Relaxed structures from a DFT study of an O vacancy near the interface of Al2O3 on 4H-SiC(0001)

They can include metastable forms and reference structures, such as a clean host or a free molecule. Learned potentials proposed many of the starting structures, and made any amorphous part.

A periodic cell (Al50C75H4O80Si75, charge +1, net moment 1 μB), relaxed in r2SCAN:
284
Lattice="11.0974 0 0 -0.4268 11.0892 0 0.2194 0.2714 24.2736" pbc="T T T"
C 8.162 0.791 0.122
C 10.31 3.084 0.229
C 7.297 3.736 0.216
C 4.265 4.429 0.169
C 6.478 6.65 0.217
C 0.425 8.194 0.186
C 8.672 8.912 0.25
C 5.579 9.623 0.173
C 5.158 1.509 0.301
C 3.423 7.501 0.259
C 2.562 10.469 0.261
C 0.039 0.099 0.416
C 2.195 2.335 0.364
C 1.282 5.24 0.397
C 9.448 5.972 0.422
Si 6.468 0.261 0.805
Si 8.592 2.518 0.798
Si 5.59 3.262 0.843
Si 4.73 6.181 0.761
Si 6.884 8.395 0.788
Si 0.853 9.889 0.849
Si 8.987 10.681 0.844
Si 0.444 1.844 0.863
Si 7.719 5.441 0.903
Si 1.696 7.014 0.87
Si 3.912 9.199 0.881
Si 3.473 1.067 0.963
Si 2.625 4.051 1.003
Si 9.904 7.693 0.982
Si 10.694 4.742 1.069
C 6.456 0.294 2.719
C 8.588 2.519 2.724
C 5.59 3.264 2.745
C 4.726 6.221 2.698
C 6.897 8.434 2.705
C 3.459 1.054 2.809
C 0.48 1.805 2.771
C 2.608 4.021 2.845
C 7.722 5.467 2.786
C 1.743 6.969 2.772
C 9.871 7.703 2.834
C 3.877 9.202 2.756
C 0.899 9.92 2.759
C 9.005 10.664 2.753
C 10.706 4.741 2.89
Si 1.743 0.554 3.406
Si 9.858 1.299 3.391
Si 6.881 2.025 3.365
Si 3.902 2.784 3.431
Si 8.985 4.232 3.437
Si 6.008 4.992 3.386
Si 3.038 5.757 3.413
Si 8.151 7.2 3.406
Si 5.175 7.945 3.35
Si 2.177 8.691 3.404
Si 10.287 9.439 3.412
Si 7.301 10.158 3.375
Si 4.331 10.908 3.403
Si 0.901 3.511 3.462
Si 0.052 6.48 3.462
C 1.753 0.554 5.297
C 9.864 1.301 5.291
C 6.876 2.029 5.272
C 3.896 2.776 5.313
C 0.906 3.509 5.335
C 8.999 4.245 5.32
C 6.014 4.996 5.285
C 3.039 5.743 5.306
C 0.052 6.474 5.336
C 8.152 7.21 5.298
C 5.171 7.949 5.262
C 2.183 8.689 5.298
C 10.293 9.438 5.3
C 7.303 10.161 5.276
C 4.32 10.906 5.291
Si 6.454 0.304 5.911
Si 3.463 1.047 5.922
Si 0.475 1.782 5.934
Si 8.575 2.522 5.927
Si 5.608 3.27 5.919
Si 2.616 4.012 5.938
Si 10.714 4.743 5.947
Si 7.723 5.487 5.927
Si 4.746 6.231 5.923
Si 1.76 6.967 5.945
Si 9.861 7.711 5.931
Si 6.872 8.441 5.918
Si 3.895 9.18 5.919
Si 0.904 9.919 5.929
Si 9.007 10.664 5.917
C 6.447 0.302 7.798
C 3.465 1.05 7.805
C 0.482 1.781 7.817
C 8.574 2.523 7.816
C 5.613 3.276 7.807
C 2.618 4.009 7.823
C 10.719 4.742 7.828
C 7.736 5.494 7.81
C 4.75 6.231 7.814
C 1.761 6.958 7.83
C 9.866 7.713 7.809
C 6.871 8.442 7.809
C 3.892 9.181 7.816
C 0.91 9.911 7.814
C 9.008 10.664 7.803
Si 8.143 0.794 8.438
Si 5.178 1.546 8.423
Si 2.193 2.281 8.445
Si 10.287 3.008 8.437
Si 4.33 4.503 8.44
Si 8.578 8.937 8.443
Si 2.612 10.419 8.45
Si 10.725 11.139 8.435
Si 7.316 3.783 8.457
Si 1.332 5.231 8.461
Si 9.441 5.993 8.451
Si 6.46 6.716 8.46
Si 3.468 7.457 8.457
Si 0.476 8.186 8.455
Si 5.599 9.67 8.462
C 8.126 0.788 10.336
C 5.179 1.56 10.296
C 10.277 2.994 10.319
C 4.333 4.496 10.338
C 9.461 6.008 10.326
C 8.576 8.943 10.323
C 10.73 11.125 10.322
C 2.2 2.287 10.357
C 7.329 3.802 10.378
C 1.332 5.214 10.37
C 6.469 6.711 10.351
C 3.46 7.453 10.358
C 0.487 8.175 10.355
C 5.59 9.667 10.376
C 2.614 10.432 10.356
Si 0.478 1.77 10.906
Si 8.565 2.507 10.896
Si 5.627 3.275 10.919
Si 2.629 4.01 10.944
Si 9.002 10.66 10.91
Si 6.412 0.311 10.978
Si 3.49 1.073 10.956
Si 10.694 4.732 10.95
Si 7.789 5.548 11.043
Si 4.766 6.227 10.953
Si 1.755 6.929 10.969
Si 9.862 7.73 10.968
Si 6.877 8.431 11.007
Si 3.881 9.176 10.959
Si 0.912 9.897 10.956
H 0.501 1.724 12.384
H 4.726 6.197 12.446
O 10.587 4.658 12.537
O 9.085 10.735 12.55
O 6.203 0.397 12.62
O 3.631 1.166 12.636
O 8.461 2.433 12.564
O 5.621 3.196 12.596
O 2.784 4.021 12.629
O 1.841 6.883 12.638
O 9.755 7.905 12.628
O 6.915 8.298 12.608
O 3.757 9.273 12.617
O 0.903 9.717 12.609
O 8.005 5.709 12.679
Al 4.036 2.913 13.54
Al 4.268 10.858 13.488
Al 8.112 7.426 13.562
Al 6.91 2.319 13.72
Al 9.357 4.099 13.661
Al 2.058 8.51 13.654
Al 10.15 9.448 13.689
Al 9.567 1.054 13.755
Al 2.565 5.431 13.915
O 10.325 2.624 14.177
O 10.452 11.119 14.451
O 7.968 1.021 14.613
O 5.114 1.908 14.624
O 7.726 3.749 14.575
O 8.702 8.898 14.633
O 2.749 10.145 14.614
O 3.941 4.391 14.727
O 2.907 7.097 14.723
O 0.511 8.834 14.785
O 2.005 1.627 14.943
Al 1.078 10.991 14.853
O 1.278 4.546 14.954
Al 0.717 2.795 15.07
O 9.753 5.234 15.057
O 5.204 10.414 15.119
O 7.608 6.818 15.254
Al 7.914 5.119 15.695
Al 6.698 11.173 15.787
Al 0.147 5.503 15.946
Al 3.869 9.594 16.043
Al 4.728 1.394 16.25
Al 8.151 8.365 16.229
Al 4.434 4.409 16.412
Al 2.854 7.164 16.478
O 0.99 6.901 16.593
Al 0.4 8.624 16.604
O 10.968 2.403 16.691
O 6.219 4.39 16.749
O 0.589 10.653 16.661
O 4.551 7.991 16.832
O 6.389 1.38 16.885
O 2.339 8.886 16.874
O 7.412 10.035 16.933
O 3.53 11.095 17.018
O 9.721 8.444 17.138
O 4.059 2.792 17.152
O 8.819 4.995 17.302
O 3.247 5.54 17.27
Al 0.348 0.972 17.545
O 0.327 4.739 17.614
Al 6.837 2.946 17.665
Al 10.017 3.601 17.75
O 7.284 7.433 17.75
Al 2.003 10.472 17.815
O 8.522 2.583 18.034
Al 5.61 7.754 18.233
O 1.925 1.132 18.351
Al 1.858 5.196 18.406
Al 8.527 6.333 18.374
Al 3.315 2.171 18.622
O 0.565 8.962 18.639
Al 7.118 10.291 18.706
O 10.42 0.371 18.902
Al 9.92 8.756 18.949
O 5.552 9.462 18.929
O 2.344 3.581 19.223
O 6.125 3.419 19.346
O 10.502 2.865 19.366
O 9.796 7.032 19.372
O 2.631 10.05 19.381
O 7.41 0.8 19.549
O 4.603 1.157 19.489
Al 9.09 1.619 19.462
O 5.332 6.434 19.532
O 8.29 9.318 19.566
O 1.708 6.451 19.696
Al 4.28 10.424 19.707
O 8.057 5.413 19.796
Al 1.818 8.39 19.814
Al 6.392 5.065 19.977
Al 0.956 2.923 20.147
Al 5.894 2.025 20.467
O 3.464 8.194 20.529
Al 10.615 11.297 20.645
Al 9.399 6.198 20.937
O 10.251 9.592 20.946
O 1.392 1.345 21.026
Al 4.418 6.915 21.088
O 9.622 1.133 21.23
O 0.697 4.221 21.249
Al 8.53 9.171 21.41
Al 1.498 5.845 21.456
O 1.397 8.956 21.514
O 4.502 10.355 21.477
O 4.378 2.561 21.578
O 3.408 5.497 21.612
O 10.972 6.812 21.724
O 8.281 7.38 21.68
O 7.202 2.317 21.777
O 6.406 5.124 21.809
O 5.749 7.887 21.845
O 7.272 10.342 21.936
O 9.228 4.659 22.025
Al 3.017 9.338 22.042
Al 2.927 1.449 22.09
Al 8.269 0.917 22.396
Al 7.633 3.935 22.535
Al -0.017 8.492 22.507
Al 5.758 9.596 22.493
Al 3.914 4.076 22.619
Al 6.884 6.778 22.569
Al 10.835 4.242 22.77
O 2.616 10.964 22.992
O 3.537 8.03 23.092
O 9.375 9.179 23.105
O 2.564 2.822 23.151
O 1.222 5.299 23.245
H 5.357 1.772 23.48
H 9.719 6.292 23.608

A periodic cell (Al50C75H4O80Si75), relaxed in r2SCAN:
284
Lattice="11.0974 0 0 -0.4268 11.0892 0 0.2194 0.2714 24.2736" pbc="T T T"
C 8.135 0.801 0.134
C 10.293 3.083 0.192
C 7.285 3.747 0.212
C 4.267 4.439 0.174
C 6.474 6.659 0.217
C 0.404 8.19 0.185
C 5.566 9.623 0.188
C 5.147 1.51 0.306
C 3.416 7.501 0.261
C 8.633 8.893 0.32
C 2.553 10.465 0.253
C 2.196 2.335 0.358
C 1.272 5.231 0.368
C 9.437 5.972 0.421
Si 6.457 0.26 0.813
Si 0.421 1.793 0.752
Si 8.577 2.523 0.784
Si 5.583 3.266 0.84
Si 4.728 6.186 0.761
Si 1.681 7.012 0.848
Si 6.862 8.396 0.829
Si 0.8 9.924 0.757
Si 9.012 10.692 0.771
Si 7.71 5.447 0.901
Si 3.895 9.2 0.884
Si 3.463 1.063 0.968
Si 2.616 4.051 0.991
Si 10.683 4.731 1.04
Si 9.889 7.688 1
C 6.445 0.294 2.724
C 0.467 1.783 2.696
C 8.579 2.521 2.714
C 5.582 3.264 2.744
C 4.718 6.222 2.7
C 6.874 8.431 2.732
C 0.873 9.932 2.696
C 9.011 10.668 2.702
C 3.452 1.05 2.809
C 2.599 4.02 2.834
C 7.712 5.468 2.785
C 1.73 6.963 2.756
C 9.866 7.694 2.847
C 3.864 9.201 2.759
C 10.698 4.733 2.869
Si 1.724 0.55 3.373
Si 9.855 1.295 3.357
Si 6.873 2.025 3.358
Si 3.892 2.782 3.421
Si 0.888 3.49 3.42
Si 8.977 4.23 3.423
Si 5.998 4.992 3.383
Si 3.027 5.756 3.402
Si 8.14 7.199 3.408
Si 5.157 7.944 3.36
Si 2.151 8.699 3.368
Si 10.279 9.442 3.385
Si 7.305 10.162 3.355
Si 4.321 10.904 3.402
Si 0.045 6.469 3.452
C 1.741 0.551 5.274
C 9.857 1.298 5.268
C 6.868 2.028 5.267
C 3.887 2.773 5.305
C 0.896 3.498 5.306
C 8.991 4.242 5.31
C 6.004 4.994 5.283
C 3.028 5.739 5.297
C 0.045 6.465 5.327
C 8.142 7.206 5.298
C 5.156 7.946 5.268
C 2.166 8.69 5.275
C 10.284 9.437 5.281
C 7.3 10.161 5.262
C 4.311 10.903 5.289
Si 6.447 0.301 5.902
Si 3.451 1.044 5.909
Si 0.466 1.777 5.915
Si 8.569 2.517 5.913
Si 5.598 3.267 5.912
Si 2.604 4.007 5.921
Si 10.708 4.734 5.931
Si 7.714 5.482 5.92
Si 4.734 6.227 5.919
Si 1.75 6.965 5.93
Si 9.854 7.708 5.915
Si 6.863 8.441 5.909
Si 3.878 9.177 5.909
Si 0.892 9.918 5.911
Si 9.001 10.663 5.901
C 6.438 0.297 7.791
C 3.455 1.046 7.797
C 0.474 1.777 7.804
C 8.565 2.518 7.806
C 5.603 3.27 7.802
C 2.608 4.004 7.811
C 10.712 4.735 7.816
C 7.727 5.487 7.803
C 4.74 6.226 7.811
C 1.754 6.955 7.818
C 9.858 7.71 7.795
C 6.862 8.44 7.801
C 3.879 9.177 7.808
C 0.901 9.908 7.8
C 9 10.662 7.791
Si 8.134 0.79 8.431
Si 5.168 1.541 8.418
Si 2.184 2.278 8.437
Si 10.278 3.002 8.427
Si 4.32 4.497 8.436
Si 9.434 5.988 8.436
Si 0.468 8.181 8.441
Si 8.57 8.935 8.43
Si 2.602 10.416 8.442
Si 10.716 11.135 8.422
Si 7.306 3.777 8.451
Si 1.325 5.227 8.451
Si 6.452 6.712 8.451
Si 3.458 7.453 8.451
Si 5.587 9.665 8.453
C 8.115 0.783 10.331
C 5.171 1.553 10.294
C 10.267 2.989 10.31
C 4.323 4.49 10.336
C 9.453 6.003 10.31
C 6.461 6.707 10.34
C 0.48 8.167 10.338
C 8.568 8.941 10.312
C 10.723 11.12 10.308
C 2.193 2.284 10.353
C 7.318 3.797 10.373
C 1.326 5.21 10.361
C 3.452 7.448 10.353
C 5.579 9.659 10.367
C 2.605 10.427 10.351
Si 0.469 1.764 10.897
Si 8.553 2.503 10.895
Si 5.616 3.268 10.925
Si 10.687 4.728 10.936
Si 4.759 6.223 10.946
Si 0.903 9.888 10.942
Si 8.995 10.658 10.904
Si 6.401 0.299 10.979
Si 3.483 1.068 10.956
Si 2.62 4.006 10.95
Si 7.782 5.545 11.032
Si 1.748 6.924 10.967
Si 9.855 7.725 10.953
Si 6.869 8.426 10.996
Si 3.871 9.171 10.96
H 0.493 1.717 12.374
H 4.728 6.194 12.439
O 10.584 4.661 12.521
O 9.084 10.74 12.541
O 6.184 0.361 12.618
O 3.628 1.156 12.637
O 8.444 2.434 12.561
O 5.605 3.189 12.6
O 2.774 4.021 12.635
O 1.84 6.881 12.636
O 9.753 7.901 12.608
O 6.91 8.294 12.597
O 3.745 9.267 12.62
O 0.89 9.695 12.588
O 8.001 5.712 12.665
Al 8.119 7.433 13.548
Al 4.252 10.848 13.495
Al 4.008 2.899 13.569
Al 6.905 2.344 13.743
Al 9.364 4.106 13.658
Al 2.039 8.505 13.661
Al 10.177 9.449 13.673
Al 9.572 1.052 13.754
Al 2.557 5.43 13.938
O 10.329 2.627 14.153
O 10.49 11.129 14.417
O 7.968 1.024 14.614
O 5.133 1.933 14.643
O 7.738 3.765 14.577
O 8.706 8.914 14.602
O 2.731 10.161 14.619
O 3.935 4.391 14.74
O 2.896 7.094 14.739
O 0.499 8.79 14.758
O 2.043 1.696 14.883
Al 1.101 11.071 14.889
O 1.267 4.559 14.971
O 9.765 5.246 15.038
Al 0.711 2.81 15.07
O 7.621 6.827 15.239
O 5.165 10.468 15.168
Al 7.943 5.133 15.703
Al 6.708 11.182 15.807
Al 0.133 5.493 15.988
Al 3.826 9.626 16.091
Al 8.154 8.387 16.202
Al 4.756 1.377 16.266
Al 4.443 4.389 16.428
Al 2.847 7.157 16.503
O 0.974 6.9 16.609
Al 0.409 8.628 16.558
O 0.6 10.7 16.645
O 10.978 2.396 16.658
O 6.237 4.381 16.759
O 6.419 1.39 16.916
O 4.535 8.02 16.867
O 2.31 8.887 16.874
O 7.403 10.013 16.919
O 4.047 2.771 17.149
O 9.739 8.478 17.085
O 3.466 11.132 17.053
O 8.882 5.027 17.29
O 3.249 5.523 17.284
Al 0.224 0.954 17.61
Al 6.881 2.959 17.705
O 0.347 4.712 17.659
O 7.323 7.463 17.731
Al 10.054 3.554 17.782
Al 1.913 10.453 17.899
O 8.547 2.634 18.157
Al 5.653 7.796 18.235
Al 8.609 6.402 18.347
Al 1.89 5.129 18.449
O 1.832 1.097 18.468
O 9.602 11.247 18.522
Al 3.295 2.098 18.599
O 0.582 9.061 18.66
Al 7.235 10.331 18.724
Al 9.907 8.96 18.847
O 5.638 9.496 18.928
O 10.662 2.591 19.271
O 2.384 3.52 19.26
O 6.153 3.447 19.353
O 9.823 7.18 19.353
O 2.696 10.021 19.389
O 4.626 1.161 19.486
Al 9.203 1.463 19.49
O 5.388 6.451 19.513
O 7.429 0.811 19.627
O 1.717 6.431 19.685
O 8.35 9.346 19.675
Al 4.339 10.431 19.692
O 8.128 5.45 19.751
Al 1.832 8.379 19.817
Al 6.462 5.094 19.953
Al 1.021 2.771 20.195
Al 5.939 2.034 20.449
O 3.5 8.161 20.505
Al 9.413 6.26 20.891
Al 4.46 6.895 21.068
O 0.668 4.181 21.186
O 1.449 1.369 21.294
O 9.674 1.223 21.397
Al 1.496 5.817 21.43
O 10.317 9.84 21.359
O 1.434 8.844 21.524
Al 8.589 9.222 21.486
O 4.532 10.345 21.464
O 4.448 2.573 21.584
O 3.429 5.488 21.597
O 8.276 7.4 21.624
O 10.969 6.792 21.715
O 7.184 2.356 21.801
O 6.431 5.16 21.785
O 5.756 7.896 21.851
O 9.214 4.692 22.003
Al 3.05 9.305 22.004
O 7.291 10.372 21.987
Al 11.145 0.368 22.084
Al 3.061 1.458 22.138
Al 8.212 0.971 22.415
Al 7.636 3.967 22.529
Al -0.019 8.473 22.517
Al 5.776 9.599 22.501
Al 3.964 4.091 22.612
Al 6.917 6.809 22.56
Al 10.812 4.243 22.718
O 2.687 10.942 22.994
O 3.56 8.033 23.099
O 2.665 2.837 23.173
O 1.222 5.266 23.212
O 9.255 8.964 23.211
H 5.364 1.774 23.486
H 9.704 6.304 23.608
C 0.232 0.364 24.253

A periodic cell (Al50C75H4O80Si75, charge +2), relaxed in r2SCAN:
284
Lattice="11.0974 0 0 -0.4268 11.0892 0 0.2194 0.2714 24.2736" pbc="T T T"
C 8.133 0.797 0.128
C 10.29 3.079 0.184
C 7.284 3.746 0.204
C 4.264 4.444 0.169
C 6.471 6.659 0.211
C 0.401 8.188 0.181
C 5.563 9.625 0.183
C 2.549 10.471 0.239
C 5.147 1.513 0.301
C 2.194 2.338 0.343
C 1.263 5.226 0.347
C 3.409 7.514 0.251
C 8.63 8.889 0.307
C 9.434 5.972 0.419
Si 0.423 1.787 0.749
Si 6.461 0.258 0.808
Si 8.578 2.517 0.778
Si 5.588 3.265 0.837
Si 4.732 6.184 0.759
Si 1.683 7.01 0.847
Si 6.858 8.393 0.826
Si 0.804 9.923 0.755
Si 9.018 10.694 0.771
Si 7.709 5.442 0.898
Si 3.899 9.207 0.887
Si 3.468 1.063 0.965
Si 2.626 4.046 0.989
Si 10.679 4.72 1.035
Si 9.896 7.682 0.998
C 6.441 0.295 2.72
C 0.464 1.784 2.692
C 8.575 2.521 2.708
C 5.578 3.266 2.74
C 4.712 6.225 2.696
C 6.87 8.432 2.729
C 0.87 9.933 2.691
C 9.007 10.668 2.699
C 3.448 1.051 2.805
C 2.594 4.022 2.829
C 7.708 5.468 2.782
C 1.726 6.963 2.753
C 9.862 7.696 2.843
C 3.86 9.203 2.759
C 10.694 4.732 2.864
Si 1.724 0.549 3.373
Si 9.855 1.295 3.357
Si 6.873 2.023 3.358
Si 3.892 2.781 3.422
Si 0.886 3.488 3.421
Si 8.976 4.228 3.423
Si 5.998 4.99 3.384
Si 3.026 5.755 3.407
Si 8.138 7.197 3.407
Si 5.157 7.944 3.363
Si 2.15 8.699 3.369
Si 10.279 9.442 3.386
Si 7.304 10.161 3.355
Si 4.322 10.905 3.404
Si 0.042 6.466 3.451
C 1.737 0.553 5.272
C 9.853 1.301 5.265
C 6.863 2.03 5.264
C 3.882 2.775 5.302
C 0.891 3.5 5.305
C 8.987 4.243 5.307
C 5.999 4.996 5.28
C 3.023 5.741 5.297
C 0.04 6.466 5.322
C 8.137 7.208 5.294
C 5.151 7.948 5.267
C 2.161 8.691 5.272
C 10.279 9.439 5.279
C 7.296 10.164 5.259
C 4.306 10.905 5.287
Si 6.44 0.305 5.905
Si 3.444 1.047 5.913
Si 0.459 1.781 5.92
Si 8.561 2.521 5.917
Si 5.591 3.27 5.916
Si 2.596 4.01 5.927
Si 10.701 4.738 5.934
Si 7.707 5.487 5.922
Si 4.727 6.231 5.924
Si 1.742 6.969 5.934
Si 9.847 7.713 5.917
Si 6.857 8.445 5.91
Si 3.87 9.18 5.912
Si 0.885 9.922 5.914
Si 8.995 10.667 5.903
C 6.436 0.298 7.79
C 3.451 1.046 7.796
C 0.471 1.778 7.804
C 8.562 2.519 7.805
C 5.599 3.271 7.801
C 2.603 4.005 7.812
C 10.708 4.736 7.815
C 7.723 5.488 7.801
C 4.736 6.225 7.81
C 1.749 6.954 7.817
C 9.855 7.711 7.793
C 6.859 8.441 7.798
C 3.875 9.177 7.806
C 0.898 9.908 7.798
C 8.998 10.663 7.789
Si 8.128 0.794 8.439
Si 5.162 1.544 8.426
Si 2.179 2.281 8.447
Si 10.271 3.006 8.435
Si 4.312 4.5 8.446
Si 9.427 5.994 8.442
Si 0.462 8.185 8.448
Si 8.564 8.941 8.436
Si 2.596 10.419 8.45
Si 10.711 11.14 8.43
Si 7.298 3.781 8.461
Si 1.318 5.231 8.46
Si 6.443 6.716 8.457
Si 3.45 7.457 8.458
Si 5.579 9.669 8.458
C 8.112 0.784 10.332
C 5.168 1.553 10.295
C 10.264 2.988 10.312
C 4.319 4.49 10.339
C 9.447 6.006 10.31
C 6.455 6.709 10.336
C 0.476 8.167 10.336
C 8.565 8.944 10.311
C 2.603 10.426 10.35
C 10.723 11.121 10.31
C 2.192 2.283 10.354
C 7.312 3.801 10.374
C 1.321 5.209 10.363
C 3.448 7.447 10.352
C 5.575 9.659 10.361
Si 0.472 1.763 10.908
Si 8.552 2.503 10.909
Si 5.614 3.265 10.942
Si 10.684 4.726 10.945
Si 8.998 10.658 10.917
Si 6.402 0.294 10.989
Si 3.483 1.063 10.968
Si 2.618 4.003 10.964
Si 7.78 5.545 11.043
Si 4.757 6.219 10.958
Si 1.746 6.921 10.979
Si 9.856 7.723 10.965
Si 6.871 8.426 11.003
Si 3.872 9.166 10.971
Si 0.904 9.883 10.954
H 0.499 1.718 12.381
H 4.732 6.197 12.447
O 10.566 4.668 12.524
O 9.085 10.744 12.546
O 6.182 0.349 12.617
O 3.627 1.147 12.639
O 8.438 2.44 12.565
O 5.596 3.184 12.608
O 2.767 4.016 12.64
O 1.837 6.88 12.637
O 9.75 7.903 12.611
O 6.905 8.302 12.598
O 3.751 9.263 12.621
O 0.893 9.686 12.591
O 7.984 5.73 12.664
Al 4.257 10.84 13.509
Al 3.987 2.882 13.593
Al 8.112 7.441 13.56
Al 9.372 4.097 13.682
Al 2.033 8.495 13.68
Al 10.189 9.442 13.693
Al 9.58 1.044 13.773
Al 6.905 2.353 13.76
Al 2.561 5.425 13.954
O 10.341 2.621 14.149
O 10.511 11.128 14.413
O 7.971 1.025 14.614
O 5.138 1.922 14.644
O 7.743 3.769 14.583
O 8.703 8.923 14.603
O 2.733 10.161 14.621
O 3.936 4.385 14.743
O 2.896 7.092 14.74
O 0.496 8.766 14.764
O 2.07 1.72 14.862
Al 1.122 11.094 14.894
O 1.267 4.564 14.972
O 9.767 5.244 15.046
Al 0.722 2.818 15.072
O 7.624 6.832 15.242
O 5.17 10.464 15.17
Al 7.94 5.138 15.716
Al 6.713 11.179 15.807
Al 0.135 5.498 15.995
Al 3.834 9.624 16.096
Al 8.157 8.391 16.205
Al 4.766 1.373 16.272
Al 4.454 4.392 16.429
Al 2.856 7.157 16.505
O 0.986 6.895 16.627
Al 0.417 8.622 16.568
O 0.619 10.716 16.642
O 10.988 2.392 16.653
O 6.25 4.385 16.756
O 6.429 1.386 16.916
O 4.543 8.018 16.856
O 2.318 8.887 16.879
O 7.407 10.015 16.924
O 4.061 2.772 17.148
O 9.743 8.481 17.085
O 3.477 11.13 17.063
O 8.887 5.03 17.3
O 3.261 5.523 17.283
Al 0.239 0.959 17.617
Al 6.895 2.958 17.694
O 0.35 4.706 17.659
O 7.334 7.467 17.731
Al 10.058 3.551 17.776
Al 1.919 10.454 17.904
O 8.559 2.617 18.145
Al 5.661 7.793 18.218
Al 8.634 6.423 18.345
Al 1.895 5.131 18.436
O 1.842 1.105 18.48
O 9.634 11.218 18.535
Al 3.306 2.106 18.596
O 0.585 9.073 18.651
Al 7.216 10.326 18.722
Al 9.904 9.011 18.837
O 5.628 9.49 18.926
O 10.671 2.573 19.26
O 6.173 3.444 19.346
O 2.395 3.527 19.258
O 9.828 7.216 19.368
O 2.694 10.022 19.402
O 4.631 1.167 19.489
Al 9.211 1.449 19.478
O 5.397 6.444 19.495
O 7.431 0.809 19.632
O 1.713 6.429 19.679
O 8.337 9.356 19.677
Al 4.337 10.441 19.679
O 8.145 5.466 19.751
Al 1.825 8.375 19.805
Al 6.481 5.092 19.931
Al 1.033 2.76 20.175
Al 5.957 2.03 20.434
O 3.489 8.147 20.508
Al 9.416 6.271 20.884
Al 4.466 6.878 21.025
O 0.678 4.167 21.183
O 1.453 1.364 21.294
O 9.678 1.218 21.395
Al 1.502 5.807 21.409
O 10.309 9.832 21.368
O 1.43 8.845 21.519
Al 8.58 9.218 21.472
O 4.527 10.343 21.458
O 4.454 2.573 21.587
O 3.43 5.489 21.595
O 8.277 7.402 21.637
O 10.975 6.777 21.729
O 7.184 2.352 21.803
O 6.429 5.154 21.775
O 5.737 7.883 21.852
O 9.213 4.692 22.003
Al 3.053 9.297 21.976
O 7.289 10.364 21.996
Al 11.148 0.366 22.064
Al 3.069 1.455 22.122
Al 8.211 0.965 22.398
Al 7.637 3.965 22.511
Al 6.907 6.801 22.545
Al -0.016 8.466 22.5
Al 5.768 9.591 22.487
Al 3.973 4.09 22.592
Al 10.809 4.231 22.696
O 2.693 10.943 23
O 3.548 8.056 23.114
O 2.669 2.834 23.174
O 1.226 5.256 23.212
O 9.246 8.962 23.218
H 5.362 1.78 23.48
H 9.697 6.303 23.605
C 0.229 0.361 24.251
